Relaxed structures: amorphous Hf46Al24La24Ti6 oxide

A learned potential made each cell by melting and quenching, and DFT then relaxed it at 0 K.

A cell of the glass, with its volume free (Al9Hf17La9O65Ti2), relaxed in r2SCAN+rVV10:
102
Lattice="11.0521 0 0 0 11.0521 0 0 0 11.0521" pbc="T T T"
Hf 10.737 4.187 0.004
O 1.981 7.144 0.136
O 2.764 1.047 0.152
O 10.701 0.811 0.265
Al 2.587 8.72 0.397
O 7.47 3.566 0.521
La 6.101 7.844 0.524
O 5.628 1.725 0.595
La 10.62 7.615 0.553
O 1.52 4.596 0.708
Hf 5.498 4.258 0.789
O 9.5 5.565 0.849
O 4.299 5.968 0.817
O 1.219 9.636 1.045
O 8.203 0.931 1.129
O 4.054 9.039 1.22
O 6.917 5.826 1.273
O 9.107 9.363 1.31
Hf 4.808 10.891 1.318
Al 9.819 1.452 1.639
O 10.298 3.096 1.61
O 6.42 9.97 1.891
La 2.477 2.767 2.011
O 4.833 3.527 2.525
O 0.455 7.155 2.732
La 8.456 4.725 2.919
O 3.963 0.85 2.969
Hf 8.108 10.276 3.029
O 9.937 0.438 3.07
La 0.565 9.425 3.419
O 1.71 4.237 3.674
O 1.25 1.731 3.805
O 9.427 8.912 3.797
O 7.339 0.972 4.037
Hf 5.456 2.011 4.106
O 7.135 6.22 4.14
O 3.077 6.643 4.204
O 6.808 3.501 4.319
Hf 1.098 6.046 4.267
O 2.861 9.568 4.282
O 9.376 3.015 4.45
Al 3.427 0.097 4.638
O 7.125 9.469 4.648
La 5.101 5.347 4.831
O 10.101 5.539 4.786
Hf 10.595 1.232 4.85
O 4.032 3.091 4.994
O 5.059 0.205 5.178
Al 7.914 2.386 5.294
La 8.489 7.561 5.33
Hf 2.083 3.075 5.353
O 0.109 10.53 5.53
O 1.03 7.748 5.599
Hf 3.015 8.083 5.638
O 2.465 0.986 5.831
Al 9.908 4.127 5.859
O 8.88 1.015 6.108
Hf 6.984 10.826 6.085
O 0.101 2.735 6.181
O 1.75 4.996 6.151
O 6.447 1.868 6.326
O 4.358 6.932 6.59
O 8.295 3.55 6.795
O 5.497 4.455 7.146
O 8.5 9.64 7.058
O 2.823 9.323 7.253
O 10.487 4.828 7.426
O 6.918 6.856 7.422
La 0.195 9.3 7.41
Al 2.339 1.154 7.542
Al 6.561 3.152 7.538
O 2.433 2.923 7.568
O 6.019 9.772 7.577
O 9.594 7.494 7.679
Hf 1.47 4.591 8.102
La 9.842 2.198 8.283
Hf 5.218 6.097 8.274
O 0.939 0.519 8.435
O 3.789 0.692 8.356
Hf 7.598 8.45 8.373
Ti 9.678 5.968 8.687
Hf 4.277 9.691 8.653
O 3.057 5.568 8.997
O 6.187 2.486 9.183
O 0.537 3.268 9.446
O 5.12 7.933 9.371
O 9.059 4.312 9.649
O 0.174 5.971 9.628
O 8.365 1.149 9.675
O 10.548 9.644 9.819
Hf 4.407 1.763 9.947
O 6.201 5.299 9.919
O 8.402 6.858 9.9
O 2.544 9.509 9.875
O 7.467 9.387 10.131
O 4.967 10.778 10.329
Hf 1.208 10.981 10.44
Hf 8.961 10.514 10.735
O 3.845 3.592 10.794
Al 7.884 5.26 10.764
Al 7.273 1.949 10.857
Ti 2.851 5.571 10.894

A cell of the glass, with its volume free (Al9Hf17La9O65Ti2), relaxed in r2SCAN+rVV10:
102
Lattice="10.8107 0 0 0 10.8107 0 0 0 10.8107" pbc="T T T"
O 1.281 10.415 0.01
O 3.99 0.721 0.054
O 1.853 6.572 0.116
O 6.77 0.433 0.156
O 4.588 6.092 0.23
O 10.066 1.217 0.348
O 3.916 3.508 0.524
O 9.584 4.867 0.47
O 3.624 8.867 0.502
O 7 5.047 0.872
Hf 6.285 7.044 0.919
Ti 10.435 10.38 1.011
La 6.153 2.519 1.228
O 10.523 8.347 1.175
Al 7.678 10.193 1.27
O 8.294 7.211 1.365
Hf 9.814 2.892 1.531
Hf 3.179 6.896 1.483
Hf 2.693 10.509 1.464
O 0.986 3.708 1.625
O 6.343 9.131 1.621
Al 8.491 5.523 1.884
Hf 2.891 3.325 2.337
O 8.853 10.627 2.428
O 2.628 1.356 2.459
O 0.844 10.027 2.54
O 5.08 7.249 2.551
O 3.119 5.315 2.72
O 8.039 2.583 2.846
Al 0.157 8.35 2.843
O 9.584 4.545 2.944
O 5.63 0.453 2.993
O 10.447 1.764 3.041
O 1.702 7.475 2.99
O 3.506 9.499 3.148
O 4.833 3.114 3.277
O 7.502 5.672 3.544
Hf 5.523 9.246 3.581
Al 9.004 0.982 3.862
La 0.76 5.282 4.115
O 10.062 7.492 4.088
La 1.248 0.803 4.408
O 2.103 3.326 4.351
Ti 8.349 3.818 4.378
La 5.1 5.493 4.364
Hf 5.576 1.67 4.639
Hf 2.786 8.21 4.616
O 7.334 8.72 4.733
O 7.483 0.861 4.808
O 4.704 7.955 4.999
O 9.925 10.693 4.95
Hf 8.313 6.864 5.082
O 6.636 3.531 5.21
O 9.374 2.608 5.3
O 2.589 6.325 5.301
O 3.57 1.362 5.413
O 9.37 5.061 5.526
O 1.669 9.47 5.523
O 5.438 10.377 5.569
Al 7.264 10.229 5.752
O 6.665 6.077 6.142
Hf 2.667 3.009 6.307
O 4.181 4.404 6.498
O 0.959 1.861 6.682
O 1.193 4.411 6.694
La 10.339 9.385 6.693
O 5.645 1.82 6.884
O 9.019 7.398 6.911
Hf 10.141 3.515 7.008
Hf 4.191 0.282 7.169
Hf 6.093 3.725 7.328
Hf 2.716 5.987 7.317
O 7.946 10.038 7.314
O 0.978 6.881 7.734
La 6.306 7.672 7.837
O 8.006 3.422 7.92
O 3.824 7.468 7.933
O 2.446 10.376 8.012
O 3.257 1.94 8.069
Al 9.936 6.771 8.302
O 9.925 5.022 8.512
O 5.298 10.158 8.543
O 10.461 10.688 8.547
Hf 1.175 1.14 8.664
O 10.405 2.525 8.726
O 6.151 5.251 8.875
O 3.114 4.812 8.961
La 8.49 0.95 9.126
O 5.254 3.039 9.36
O 10.439 8.037 9.408
La 1.913 8.475 9.384
O 8.37 6.749 9.558
Hf 8.141 4.666 9.715
Al 3.661 2.277 9.902
Al 4.651 4.738 9.893
O 1.894 2.326 10.118
O 6.114 8.152 10.089
La 1.006 4.526 10.152
Hf 5.271 9.94 10.483
O 8.134 2.861 10.75
Al 9.272 7.895 10.755
O 8.806 9.669 10.808

A cell of the glass, with its volume free (Al9Hf17La9O65Ti2), relaxed in r2SCAN+rVV10:
102
Lattice="11.063 0 0 0 11.063 0 0 0 11.063" pbc="T T T"
La 7.173 6.816 0.262
La 1.974 7.424 0.276
O 0.408 5.389 0.475
Hf 1.614 2.869 0.577
O 5.327 8.225 0.598
O 6.193 2.555 0.799
O 1.069 0.845 0.945
Hf 4.486 4.744 1.092
Al 2.801 0.125 1.322
O 3.258 1.848 1.482
O 4.694 10.781 1.567
O 3.676 6.4 1.715
La 8.308 3.22 1.905
O 6.505 5.206 1.866
O 10.828 2.899 1.983
Hf 5.263 1.561 2.325
O 2.009 4.037 2.312
Hf 0.163 5.053 2.465
O 7.498 7.634 2.496
O 0.553 7.134 2.569
O 4.695 3.534 2.728
O 9.251 5.395 2.669
La 4.702 8.329 2.793
O 9.756 10.868 2.806
O 2.079 10.75 2.86
Hf 0.296 1.005 2.956
O 7.146 1.212 2.972
La 9.578 8.422 3.123
Hf 7.327 5.817 3.625
Hf 3.013 3.126 3.835
O 2.536 8.34 4.026
O 7.544 3.857 4.148
O 4.321 1.492 4.162
Hf 8.437 0.439 4.333
O 1.371 2.058 4.345
Al 1.196 7.221 4.279
O 0.819 5.435 4.383
O 5.601 6.786 4.412
O 5.624 9.791 4.42
Al 2.154 10.037 4.44
O 9.87 1.861 4.476
O 8.223 9.554 4.547
O 0.605 10.73 4.951
O 8.191 6.975 5.088
O 3.316 4.494 5.153
O 0.023 8.158 5.243
Hf 6.795 8.464 5.439
Hf 5.118 0.441 5.693
O 3.349 10.348 5.69
O 7.088 1.38 5.826
Al 0.23 4.65 5.843
O 9.537 4.559 5.863
Hf 4.475 5.807 6.01
Ti 0.029 1.594 6.06
Hf 7.901 3.388 6.089
O 9.451 10.977 6.193
O 6.27 4.767 6.375
O 2.89 7.178 6.501
O 0.79 3.173 6.622
Hf 10.93 9.719 6.692
O 5.369 7.603 6.804
O 0.736 5.818 6.973
O 5.836 10.019 7.012
Hf 3.719 8.936 7.08
O 4.323 1.358 7.208
O 0.694 0.516 7.34
O 9.404 2.219 7.311
La 9.063 6.37 7.318
O 7.893 8.62 7.254
Al 1.377 7.291 7.67
O 1.765 9.145 7.659
O 4.114 5.079 7.864
La 7.986 0.095 7.991
O 10.707 7.928 7.96
O 7.883 4.122 8.124
Ti 6.389 8.388 8.363
La 1.889 4.333 8.632
Hf 5.95 4.828 8.592
O 6.933 6.68 8.783
O 9.947 10.146 8.773
Al 4.265 1.679 8.884
O 10.412 4.924 8.906
O 4.456 8.868 8.958
O 5.53 2.932 9.117
Hf 9.462 3.131 9.163
O 1.884 6.659 9.24
O 2.711 1.83 9.629
Al 10.249 8.571 9.573
La 1.032 0.086 9.683
O 5.419 0.619 9.839
O 6.913 9.383 9.788
O 8.128 1.718 9.88
O 0.211 2.648 10.035
Al 6.462 1.993 10.272
O 9.406 7.183 10.292
O 5.537 5.301 10.507
Al 10.08 5.557 10.498
O 0.38 9.005 10.733
Hf 4.952 9.856 10.671
O 2.938 4.219 10.877
O 8.801 4.392 10.886
O 2.911 10.041 10.997

A cell of the glass, with its volume free (Al8Hf16La8O62Ti3), relaxed in r2SCAN+rVV10:
97
Lattice="10.6642 0 0 0 10.6642 0 0 0 10.6642" pbc="T T T"
Al 9.631 3.006 0.036
O 4.714 6.844 0.105
O 7.181 8.281 0.148
O 7.907 3.521 0.216
Al 1.554 9.136 0.344
O 2.816 10.501 0.305
O 6.422 1.64 0.407
La 8.593 10.467 0.479
Hf 0.547 5.471 0.679
O 9.748 6.781 0.676
Al 5.009 5.313 0.926
O 1.903 7.392 0.88
O 3.117 2.451 0.996
Hf 4.65 0.877 1.127
O 10.17 1.593 1.188
Hf 1.538 1.158 1.375
Hf 5.459 8.421 1.451
O 10.064 4.027 1.592
O 0.931 9.89 1.902
O 6.382 5.142 2.045
Hf 6.989 3.05 2.064
O 5.909 10.213 2.141
O 3.822 5.48 2.204
O 8.097 1.427 2.497
O 1.321 5.415 2.577
La 8.488 6.764 2.571
Al 2.454 6.931 2.617
O 3.303 0.565 2.716
O 5.305 2.267 2.658
O 3.933 7.923 2.744
O 8.999 9.129 2.729
O 1.221 2.193 3.08
Hf 9.856 2.479 3.111
O 6.419 7.575 3.097
La 3.217 3.355 3.231
O 0.995 7.677 3.617
O 8.157 3.605 3.8
Hf 5.027 6.122 3.791
Hf 0.165 9.575 3.787
La 7.386 10.299 3.979
O 10.006 0.795 4.231
Al 3.369 0.217 4.425
O 5.016 4.275 4.529
Hf 0.698 5.817 4.511
O 2.928 6.066 4.473
O 9.382 6.082 4.606
O 0.12 3.845 4.786
O 1.758 10.295 4.926
O 4.935 10.273 5.046
O 3.341 1.853 5.237
O 9.851 9.051 5.548
Hf 8.759 4.401 5.68
O 4.996 6.743 5.802
O 7.123 8.588 5.822
La 0.979 1.724 5.956
La 5.47 2.502 6.031
O 7.848 0.386 6.209
Al 3.116 6.642 6.18
O 6.896 4.668 6.323
O 1.339 6.23 6.424
Hf 5.14 8.787 6.399
O 3.141 8.377 6.453
O 9.305 2.654 6.626
Ti 8.502 9.246 6.808
O 9.553 5.29 7.315
La 0.938 8.769 7.415
O 10.284 0.269 7.5
Ti 8.565 1.333 7.633
Hf 5.631 5.592 7.59
O 1.804 3.368 7.824
O 3.571 6.086 7.886
O 9.358 8.101 7.919
O 6.948 2.145 7.961
O 4.776 3.699 7.961
O 5.011 9.966 8.004
O 2.085 0.333 8.149
Hf 0.678 5.007 8.054
O 6.099 7.616 8.172
O 7.738 10.062 8.729
Al 0.409 0.75 9.088
O 6.791 5.065 9.105
O 0.927 6.7 9.103
Ti 3.573 10.45 9.109
Al 6.304 9.101 9.239
La 8.554 6.55 9.339
O 9.428 1.646 9.44
O 2.61 8.703 9.357
O 4.31 1.489 9.539
Hf 3.005 3.083 9.569
Hf 6.309 3.074 9.573
Hf 2.976 6.785 9.693
O 10.305 4.407 9.759
O 0.229 9.901 10.037
O 1.309 1.972 10.059
O 2.285 4.895 10.253
O 5.071 9.704 10.451
O 4.777 3.966 10.564

A cell of the glass, with its volume free (Al9Hf17La9O65Ti2), relaxed in r2SCAN+rVV10:
102
Lattice="11.116 0 0 0 11.116 0 0 0 11.116" pbc="T T T"
Hf 2.76 0.561 0.095
O 4.669 0.79 0.059
Al 9.587 2.819 0.268
Al 1.868 3.426 0.386
Al 7.022 7.844 0.454
O 10.673 9.823 0.637
La 8.594 10.91 0.64
O 7.671 6.188 0.711
La 3.314 7.999 0.691
Hf 6.023 2.231 0.891
La 0.036 6.045 0.872
O 10.141 1.46 1.231
O 1.984 1.923 1.48
O 9.492 4.138 1.546
O 7.277 9.086 1.588
O 2.521 10.433 1.708
O 6.614 0.538 1.806
O 1.547 4.524 1.824
O 3.794 6.049 2.128
O 1.135 7.946 2.139
Hf 0.644 9.863 2.188
O 6.725 3.602 2.345
O 4.517 2.276 2.447
Hf 8.008 5.183 2.502
O 4.754 8.515 2.535
O 9.645 6.689 2.718
La 11.024 2.702 2.973
Hf 6.158 10.053 3.022
Al 4.923 6.892 3.2
Hf 3.004 1.161 3.295
O 6.616 6.504 3.284
Al 5.632 3.024 3.607
Hf 2.714 5.059 3.59
O 1.015 0.362 3.74
O 4.339 10.828 3.707
Ti 10.919 7.33 3.827
O 2.105 3.036 3.93
O 7.914 10.562 3.888
O 1.037 6.073 3.963
O 10.852 9.264 3.951
O 9.001 2.461 4.181
O 4.683 4.274 4.316
O 8.413 4.976 4.491
O 6.202 1.817 4.73
O 3.922 6.741 4.665
O 5.994 8.989 4.972
Hf 8.118 0.929 5.11
Al 0.26 10.52 5.105
La 3.554 9.107 5.202
O 3.263 1.406 5.355
La 7.663 7.128 5.356
O 11.056 3.635 5.454
O 10.138 7.104 5.483
Ti 9.276 3.786 5.638
O 10.056 0.311 5.813
O 2.566 4.817 5.8
Hf 1.909 2.919 6.011
Hf 4.58 4.921 6.247
O 1.436 9.84 6.197
Hf 5.027 1.494 6.477
Al 6.434 9.761 6.52
O 8.186 9.148 6.588
O 6.906 0.365 6.695
O 5.805 6.468 6.702
O 8.709 2.334 6.783
O 5.952 3.501 6.757
O 4.67 10.459 6.854
O 9.178 4.974 7.127
O 3.537 2.987 7.241
Hf 10.724 6.339 7.219
O 0.906 1.778 7.394
O 1.451 7.149 7.409
Hf 10.224 1.225 7.675
O 6.343 8.729 8.094
O 0.754 4.808 8.243
O 10.097 7.828 8.307
O 4.195 5.212 8.376
O 5.211 1.613 8.544
La 1.138 9.21 8.496
Hf 8.576 9.228 8.541
O 10.178 10.569 8.589
La 7.301 3.246 8.67
Hf 5.5 6.957 8.69
Hf 2.348 6.087 8.929
O 3.629 7.699 8.861
O 6.98 5.601 9.15
O 9.736 2.593 9.235
Hf 3.917 3.244 9.236
Al 10.752 4.039 9.319
La 5.228 10.475 9.288
O 7.574 10.619 9.651
O 9.757 5.364 9.937
O 2.767 10.128 9.984
O 2.423 2.194 10.09
Al 8.272 6.18 10.136
O 8.2 7.956 10.168
O 2.709 4.614 10.389
O 1.448 7.142 10.375
O 5.458 3.425 10.454
O 5.5 7.823 10.699
O 0.18 3.571 10.928
O 7.868 2.346 11.078

A cell of the glass, with its volume free (Al9Hf17La9O65Ti2), relaxed in r2SCAN+rVV10:
102
Lattice="10.9708 0 0 0 10.9708 0 0 0 10.9708" pbc="T T T"
O 3.74 5.593 0.262
La 4.762 7.998 0.311
Hf 0.912 8.717 0.342
O 8.394 5.9 0.667
O 2.209 10.295 0.665
Hf 8.4 7.937 0.877
Hf 9.386 0.37 1.009
O 9.606 3.387 0.967
Hf 10.369 5.357 0.984
O 10.44 7.41 1.004
O 7.485 1.284 1.084
O 0.283 1.475 1.223
O 2.252 7.663 1.262
O 4.526 3.294 1.708
O 1.184 4.616 1.675
O 5.653 9.656 1.713
O 10.935 10.023 1.674
O 2.854 1.385 1.803
Al 1.417 0.27 2.005
La 7.401 4.102 1.967
Hf 2.777 5.877 2.08
La 5.312 0.978 2.181
O 8.597 9.704 2.236
O 4.742 6.567 2.448
O 7.222 7.66 2.844
Al 6.97 9.395 2.803
Hf 10.654 2.935 2.859
O 9.436 1.215 2.961
Al 3.082 2.813 2.963
O 9.74 4.84 2.952
O 6.952 2.353 3.431
O 3.26 4.489 3.528
Ti 10.279 9.928 3.579
O 1.082 10.563 3.693
O 1.448 2.602 3.826
O 2.24 6.778 3.946
O 6.723 10.673 3.978
O 6.998 5.127 4.146
Hf 5.772 6.725 4.059
Al 8.074 1.067 4.164
O 4.199 2.068 4.16
O 10.397 8.47 4.588
O 3.754 10.482 4.693
O 10.039 3.058 4.864
O 9.203 10.701 4.9
O 4.751 8.174 4.971
La 2.125 8.817 5.073
La 9.27 5.41 5.229
Hf 2.677 5.312 5.255
La 6.012 3.336 5.435
Hf 5.583 9.891 5.512
O 7.601 1.644 5.716
O 4.756 5.558 5.713
Hf 3.384 1.182 5.79
O 0.732 5.019 5.755
O 7.366 8.536 5.821
Hf 0.694 2.934 6.07
O 2.951 3.295 6.216
O 1.421 0.97 6.28
O 5.244 0.734 6.392
Hf 9.303 9.375 6.456
O 7.956 4.124 6.761
O 2.761 6.687 6.828
O 0.226 9.434 7.034
O 9.617 6.431 7.326
O 2.765 9.858 7.254
Hf 8.485 2.202 7.351
O 10.451 2.278 7.491
Al 6.871 8.211 7.539
O 5.644 9.47 7.542
O 8.85 0.032 7.584
Ti 4.481 6.157 7.636
Al 1.223 10.77 7.612
O 6.311 6.571 7.739
O 1.328 3.866 8.05
O 3.564 1.54 8.083
La 0.714 6.24 8.14
O 6.56 1.995 8.229
Al 2.967 3.236 8.178
O 8.367 8.685 8.28
Hf 5.309 0.357 8.456
O 4.225 4.524 8.488
Al 3.081 8.894 8.679
O 4.101 7.478 8.891
La 8.117 5.45 9.013
O 1.271 0.502 9.234
O 8.609 3.228 9.234
Al 8.517 10.259 9.232
O 1.548 8.351 9.439
O 6.884 10.849 9.64
O 3.938 10.144 9.65
La 10.957 2.733 9.827
O 10.573 5.216 9.945
O 9.183 0.942 10.049
O 2.673 2.896 10.092
Hf 7.242 1.973 10.174
Hf 2.914 0.826 10.409
O 4.952 1.536 10.47
O 6.908 7.75 10.607
O 6.447 3.875 10.658
O 9.264 9.489 10.702
Hf 4.417 3.8 10.782
